Relaxed structures from a DFT study of Al(CH3)Cp adsorbed on Al-terminated Al3Ti(110)

They can include metastable forms and reference structures, such as a clean host or a free molecule. Learned potentials proposed many of the starting structures, and made any amorphous part.

A slab (Al67C6H8Ti18), relaxed in rev-vdW-DF2 with the first 48 atoms held:
99
Lattice="10.842 0 0 -2.7105 12.9145 0 0 0 25" pbc="T T F"
Al 1.355 2.152 6
Al 4.066 2.152 6
Al 6.776 2.152 6
Al 9.487 2.152 6
Al -1.355 6.457 6
Al 1.355 6.457 6
Al 4.066 6.457 6
Al 6.776 6.457 6
Al -1.355 10.762 6
Al 1.355 10.762 6
Al 4.066 10.762 6
Al 6.776 10.762 6
Al 0 0 7.355
Ti 2.711 0 7.355
Al 5.421 0 7.355
Ti 8.132 0 7.355
Ti 0 4.305 7.355
Al 2.71 4.305 7.355
Ti 5.421 4.305 7.355
Al 8.132 4.305 7.355
Al 0 8.61 7.355
Ti 2.711 8.61 7.355
Al 5.421 8.61 7.355
Ti 8.131 8.61 7.355
Al 1.355 2.152 8.71
Al 4.066 2.152 8.71
Al 6.776 2.152 8.71
Al 9.487 2.152 8.71
Al -1.355 6.457 8.71
Al 1.355 6.457 8.71
Al 4.066 6.457 8.71
Al 6.776 6.457 8.71
Al -1.355 10.762 8.71
Al 1.355 10.762 8.71
Al 4.066 10.762 8.71
Al 6.776 10.762 8.71
Ti 0 0 10.066
Al 2.711 0 10.066
Ti 5.421 0 10.066
Al 8.132 0 10.066
Al 0 4.305 10.066
Ti 2.71 4.305 10.066
Al 5.421 4.305 10.066
Ti 8.132 4.305 10.066
Ti 0 8.61 10.066
Al 2.711 8.61 10.066
Ti 5.421 8.61 10.066
Al 8.131 8.61 10.066
Al 1.347 2.15 11.413
Al 9.481 2.146 11.425
Al 4.063 2.152 11.394
Al 6.777 2.153 11.362
Al -1.353 6.457 11.408
Al 1.359 6.455 11.409
Al 4.065 6.464 11.405
Al 6.78 6.46 11.405
Al -1.352 10.765 11.379
Al 1.36 10.759 11.413
Al 4.067 10.768 11.413
Al 6.774 10.758 11.414
Ti 2.71 0.001 12.782
Ti -0.005 4.299 12.794
Ti 5.412 4.317 12.774
Ti 2.715 8.613 12.776
Ti 8.152 8.61 12.758
Al 5.396 0.012 12.938
Al 0.014 8.593 12.948
Al 5.44 8.634 12.934
Ti 5.405 12.894 12.857
Al 2.699 4.319 12.962
Al 8.135 4.316 12.97
Al -2.708 12.897 12.952
Al 4.029 2.169 14.034
Al 6.715 2.235 13.971
Al -1.319 10.748 14.002
Al 9.486 2.134 14.076
Al 1.343 2.151 14.068
Al 1.358 6.464 14.065
Al 4.069 6.467 14.055
Al 6.78 6.468 14.054
Al 9.482 6.468 14.063
Al 4.037 10.72 14.082
Al 6.821 10.745 14.14
Al 1.356 10.757 14.067
Al 7.583 0.112 15.514
H 7.251 9.152 16.149
C 6.628 10.005 16.417
H 5.3 0.805 16.594
H 6.32 2.25 16.621
H 4.599 9.066 16.621
C 6.34 1.153 16.727
C 5.234 9.945 16.726
C 7.093 11.302 16.735
H 8.122 11.655 16.675
C 4.845 11.188 17.237
C 5.991 12.066 17.211
H 3.856 11.438 17.617
H 8.799 0.088 17.761
H 6.622 0.957 17.777

A slab (Al67C6H8Ti18), relaxed in rev-vdW-DF2 with the first 48 atoms held:
99
Lattice="10.842 0 0 -2.7105 12.9145 0 0 0 25" pbc="T T F"
Al 1.355 2.152 6
Al 4.066 2.152 6
Al 6.776 2.152 6
Al 9.487 2.152 6
Al -1.355 6.457 6
Al 1.355 6.457 6
Al 4.066 6.457 6
Al 6.776 6.457 6
Al -1.355 10.762 6
Al 1.355 10.762 6
Al 4.066 10.762 6
Al 6.776 10.762 6
Al 0 0 7.355
Ti 2.711 0 7.355
Al 5.421 0 7.355
Ti 8.132 0 7.355
Ti 0 4.305 7.355
Al 2.71 4.305 7.355
Ti 5.421 4.305 7.355
Al 8.132 4.305 7.355
Al 0 8.61 7.355
Ti 2.711 8.61 7.355
Al 5.421 8.61 7.355
Ti 8.131 8.61 7.355
Al 1.355 2.152 8.71
Al 4.066 2.152 8.71
Al 6.776 2.152 8.71
Al 9.487 2.152 8.71
Al -1.355 6.457 8.71
Al 1.355 6.457 8.71
Al 4.066 6.457 8.71
Al 6.776 6.457 8.71
Al -1.355 10.762 8.71
Al 1.355 10.762 8.71
Al 4.066 10.762 8.71
Al 6.776 10.762 8.71
Ti 0 0 10.066
Al 2.711 0 10.066
Ti 5.421 0 10.066
Al 8.132 0 10.066
Al 0 4.305 10.066
Ti 2.71 4.305 10.066
Al 5.421 4.305 10.066
Ti 8.132 4.305 10.066
Ti 0 8.61 10.066
Al 2.711 8.61 10.066
Ti 5.421 8.61 10.066
Al 8.131 8.61 10.066
Al 4.065 2.147 11.414
Al 9.484 2.15 11.38
Al 1.358 2.157 11.414
Al 6.772 2.156 11.413
Al 1.351 6.455 11.404
Al 4.066 6.451 11.405
Al 6.773 6.46 11.409
Al 9.484 6.458 11.408
Al -1.349 10.769 11.425
Al 1.355 10.762 11.362
Al 4.068 10.763 11.394
Al 6.784 10.765 11.413
Ti 8.132 -0.001 12.782
Ti -0.02 4.305 12.758
Ti 5.417 4.302 12.776
Ti 2.72 8.597 12.774
Ti 8.137 8.615 12.794
Ti 2.727 0.021 12.858
Al 2.691 4.281 12.933
Al 8.118 4.321 12.948
Al 2.735 12.903 12.938
Al -0.003 0.018 12.952
Al -0.004 8.599 12.97
Al 5.433 8.596 12.962
Al 9.451 2.167 14.004
Al 1.417 10.68 13.971
Al 4.103 10.746 14.034
Al 1.311 2.17 14.14
Al 4.094 2.195 14.083
Al 6.776 2.158 14.067
Al -1.351 6.447 14.062
Al 1.351 6.447 14.053
Al 4.062 6.447 14.055
Al 6.773 6.45 14.065
Al -1.354 10.781 14.076
Al 6.789 10.763 14.068
Al 0.544 12.801 15.514
H 0.904 3.781 16.143
C 1.522 2.925 16.414
H 3.557 3.852 16.609
H 1.804 10.659 16.619
H 2.823 12.104 16.599
H 0.019 1.286 16.682
C 1.051 1.631 16.737
C 2.918 2.977 16.717
C 1.783 11.756 16.729
C 2.15 0.863 17.212
C 3.3 1.732 17.231
H 4.289 1.478 17.609
H 1.498 11.949 17.778
H -0.662 12.843 17.765

A slab (Al67C6H8Ti18), relaxed in rev-vdW-DF2 with the first 48 atoms held:
99
Lattice="10.842 0 0 -2.7105 12.9145 0 0 0 25" pbc="T T F"
Al 1.355 2.152 6
Al 4.066 2.152 6
Al 6.776 2.152 6
Al 9.487 2.152 6
Al -1.355 6.457 6
Al 1.355 6.457 6
Al 4.066 6.457 6
Al 6.776 6.457 6
Al -1.355 10.762 6
Al 1.355 10.762 6
Al 4.066 10.762 6
Al 6.776 10.762 6
Al 0 0 7.355
Ti 2.711 0 7.355
Al 5.421 0 7.355
Ti 8.132 0 7.355
Ti 0 4.305 7.355
Al 2.71 4.305 7.355
Ti 5.421 4.305 7.355
Al 8.132 4.305 7.355
Al 0 8.61 7.355
Ti 2.711 8.61 7.355
Al 5.421 8.61 7.355
Ti 8.131 8.61 7.355
Al 1.355 2.152 8.71
Al 4.066 2.152 8.71
Al 6.776 2.152 8.71
Al 9.487 2.152 8.71
Al -1.355 6.457 8.71
Al 1.355 6.457 8.71
Al 4.066 6.457 8.71
Al 6.776 6.457 8.71
Al -1.355 10.762 8.71
Al 1.355 10.762 8.71
Al 4.066 10.762 8.71
Al 6.776 10.762 8.71
Ti 0 0 10.066
Al 2.711 0 10.066
Ti 5.421 0 10.066
Al 8.132 0 10.066
Al 0 4.305 10.066
Ti 2.71 4.305 10.066
Al 5.421 4.305 10.066
Ti 8.132 4.305 10.066
Ti 0 8.61 10.066
Al 2.711 8.61 10.066
Ti 5.421 8.61 10.066
Al 8.131 8.61 10.066
Al 1.345 2.15 11.412
Al 4.062 2.153 11.397
Al 6.777 2.153 11.383
Al 9.48 2.152 11.417
Al -1.353 6.457 11.411
Al 1.359 6.452 11.408
Al 4.067 6.46 11.405
Al 6.78 6.459 11.409
Al -1.357 10.766 11.354
Al 1.355 10.761 11.408
Al 4.064 10.768 11.387
Al 6.771 10.763 11.442
Ti 2.704 -0.001 12.772
Ti -0.001 4.3 12.792
Ti 5.416 4.313 12.779
Ti 2.711 8.601 12.772
Ti 8.146 8.616 12.771
Ti 5.394 12.901 12.848
Al 5.389 0.013 12.906
Al 2.704 4.31 12.962
Al 8.136 4.314 12.965
Al 0.011 8.577 12.953
Al 5.443 8.639 12.977
Al 8.122 12.887 12.961
Al 4.041 2.158 14.042
Al 6.731 2.223 13.999
Al -1.322 10.741 13.961
Al 4.005 10.695 13.998
Al 1.348 2.139 14.062
Al 9.492 2.138 14.068
Al 1.355 6.452 14.066
Al 4.072 6.459 14.054
Al 6.784 6.473 14.062
Al 9.48 6.461 14.068
Al 1.343 10.761 14.057
Al 6.799 10.768 14.244
Al 4.721 12.885 15.507
H 4.939 0.32 16.273
H -1.744 11.311 16.429
H 7.042 9.536 16.526
C 6.95 10.624 16.554
C 8.053 11.545 16.639
C 5.924 0.398 16.76
C 5.803 11.316 17.061
C 7.586 12.777 17.08
H 0.046 0.766 17.208
H 6.006 1.418 17.172
H 4.845 10.851 17.295
C 6.191 12.651 17.35
H 3.216 12.617 17.618
H 8.296 0.475 17.874

A slab (Al67C6H8Ti18), relaxed in rev-vdW-DF2 with the first 48 atoms held:
99
Lattice="10.842 0 0 -2.7105 12.9145 0 0 0 25" pbc="T T F"
Al 1.355 2.152 6
Al 4.066 2.152 6
Al 6.776 2.152 6
Al 9.487 2.152 6
Al -1.355 6.457 6
Al 1.355 6.457 6
Al 4.066 6.457 6
Al 6.776 6.457 6
Al -1.355 10.762 6
Al 1.355 10.762 6
Al 4.066 10.762 6
Al 6.776 10.762 6
Al 0 0 7.355
Ti 2.711 0 7.355
Al 5.421 0 7.355
Ti 8.132 0 7.355
Ti 0 4.305 7.355
Al 2.71 4.305 7.355
Ti 5.421 4.305 7.355
Al 8.132 4.305 7.355
Al 0 8.61 7.355
Ti 2.711 8.61 7.355
Al 5.421 8.61 7.355
Ti 8.131 8.61 7.355
Al 1.355 2.152 8.71
Al 4.066 2.152 8.71
Al 6.776 2.152 8.71
Al 9.487 2.152 8.71
Al -1.355 6.457 8.71
Al 1.355 6.457 8.71
Al 4.066 6.457 8.71
Al 6.776 6.457 8.71
Al -1.355 10.762 8.71
Al 1.355 10.762 8.71
Al 4.066 10.762 8.71
Al 6.776 10.762 8.71
Ti 0 0 10.066
Al 2.711 0 10.066
Ti 5.421 0 10.066
Al 8.132 0 10.066
Al 0 4.305 10.066
Ti 2.71 4.305 10.066
Al 5.421 4.305 10.066
Ti 8.132 4.305 10.066
Ti 0 8.61 10.066
Al 2.711 8.61 10.066
Ti 5.421 8.61 10.066
Al 8.131 8.61 10.066
Al 1.346 2.15 11.412
Al 4.062 2.153 11.397
Al 6.777 2.153 11.381
Al 9.48 2.151 11.419
Al -1.353 6.457 11.41
Al 1.359 6.452 11.408
Al 4.067 6.46 11.405
Al 6.78 6.459 11.409
Al -1.357 10.766 11.354
Al 1.355 10.761 11.409
Al 4.064 10.768 11.387
Al 6.771 10.763 11.441
Ti 2.705 -0.001 12.772
Ti -0.002 4.299 12.793
Ti 5.415 4.312 12.779
Ti 2.711 8.601 12.773
Ti 8.146 8.615 12.77
Ti 5.396 12.9 12.847
Al 5.39 0.013 12.908
Al 2.704 4.31 12.962
Al 8.136 4.314 12.966
Al 0.011 8.578 12.954
Al 5.442 8.639 12.976
Al 8.123 12.886 12.961
Al 4.04 2.157 14.043
Al 6.73 2.221 13.996
Al -1.322 10.742 13.961
Al 4.005 10.697 13.999
Al 1.347 2.139 14.062
Al 9.491 2.137 14.07
Al 1.355 6.452 14.066
Al 4.072 6.459 14.054
Al 6.784 6.473 14.061
Al 9.479 6.461 14.068
Al 1.343 10.762 14.058
Al 6.8 10.759 14.24
Al 4.757 12.887 15.507
H 4.991 0.357 16.294
H -1.74 11.189 16.439
H 6.98 9.499 16.523
C 6.93 10.589 16.554
C 8.066 11.468 16.639
C 5.981 0.441 16.77
C 5.809 11.325 17.059
C 7.646 12.718 17.078
H 0.14 0.685 17.201
H 6.071 1.471 17.156
H 4.838 10.895 17.301
C 6.249 12.645 17.349
H 3.278 12.682 17.644
H 8.379 0.497 17.862

A slab (Al67C6H8Ti18), relaxed in rev-vdW-DF2 with the first 48 atoms held:
99
Lattice="10.842 0 0 -2.7105 12.9145 0 0 0 25" pbc="T T F"
Al 1.355 2.152 6
Al 4.066 2.152 6
Al 6.776 2.152 6
Al 9.487 2.152 6
Al -1.355 6.457 6
Al 1.355 6.457 6
Al 4.066 6.457 6
Al 6.776 6.457 6
Al -1.355 10.762 6
Al 1.355 10.762 6
Al 4.066 10.762 6
Al 6.776 10.762 6
Al 0 0 7.355
Ti 2.711 0 7.355
Al 5.421 0 7.355
Ti 8.132 0 7.355
Ti 0 4.305 7.355
Al 2.71 4.305 7.355
Ti 5.421 4.305 7.355
Al 8.132 4.305 7.355
Al 0 8.61 7.355
Ti 2.711 8.61 7.355
Al 5.421 8.61 7.355
Ti 8.131 8.61 7.355
Al 1.355 2.152 8.71
Al 4.066 2.152 8.71
Al 6.776 2.152 8.71
Al 9.487 2.152 8.71
Al -1.355 6.457 8.71
Al 1.355 6.457 8.71
Al 4.066 6.457 8.71
Al 6.776 6.457 8.71
Al -1.355 10.762 8.71
Al 1.355 10.762 8.71
Al 4.066 10.762 8.71
Al 6.776 10.762 8.71
Ti 0 0 10.066
Al 2.711 0 10.066
Ti 5.421 0 10.066
Al 8.132 0 10.066
Al 0 4.305 10.066
Ti 2.71 4.305 10.066
Al 5.421 4.305 10.066
Ti 8.132 4.305 10.066
Ti 0 8.61 10.066
Al 2.711 8.61 10.066
Ti 5.421 8.61 10.066
Al 8.131 8.61 10.066
Al 1.347 2.15 11.413
Al 9.481 2.145 11.425
Al 4.063 2.151 11.394
Al 6.776 2.152 11.362
Al -1.353 6.457 11.408
Al 1.359 6.455 11.409
Al 4.065 6.463 11.405
Al 6.78 6.459 11.404
Al -1.353 10.765 11.379
Al 1.359 10.759 11.413
Al 4.066 10.768 11.413
Al 6.774 10.758 11.415
Ti 2.709 0 12.782
Ti -0.006 4.299 12.794
Ti 5.411 4.317 12.774
Ti 2.714 8.612 12.776
Ti 8.151 8.609 12.758
Al 5.395 0.011 12.938
Al 0.013 8.592 12.948
Al 5.439 8.633 12.934
Ti 5.404 12.894 12.858
Al 2.698 4.318 12.962
Al 8.134 4.315 12.97
Al 8.133 12.896 12.952
Al 4.028 2.168 14.034
Al 6.714 2.234 13.971
Al -1.32 10.747 14.002
Al 9.485 2.133 14.076
Al 1.342 2.151 14.068
Al 1.357 6.464 14.065
Al 4.068 6.466 14.055
Al 6.779 6.468 14.053
Al 9.481 6.468 14.062
Al 4.037 10.72 14.082
Al 6.82 10.744 14.141
Al 1.355 10.756 14.067
Al 7.582 0.113 15.516
H 7.234 9.138 16.149
C 6.616 9.994 16.418
H 5.302 0.788 16.61
H 6.304 2.246 16.618
H 4.583 9.064 16.623
C 6.339 1.15 16.732
C 5.221 9.94 16.728
C 7.086 11.29 16.733
H 8.117 11.637 16.674
C 4.838 11.186 17.237
C 5.987 12.059 17.209
H 3.851 11.441 17.619
H 8.8 0.08 17.761
H 6.633 0.965 17.78
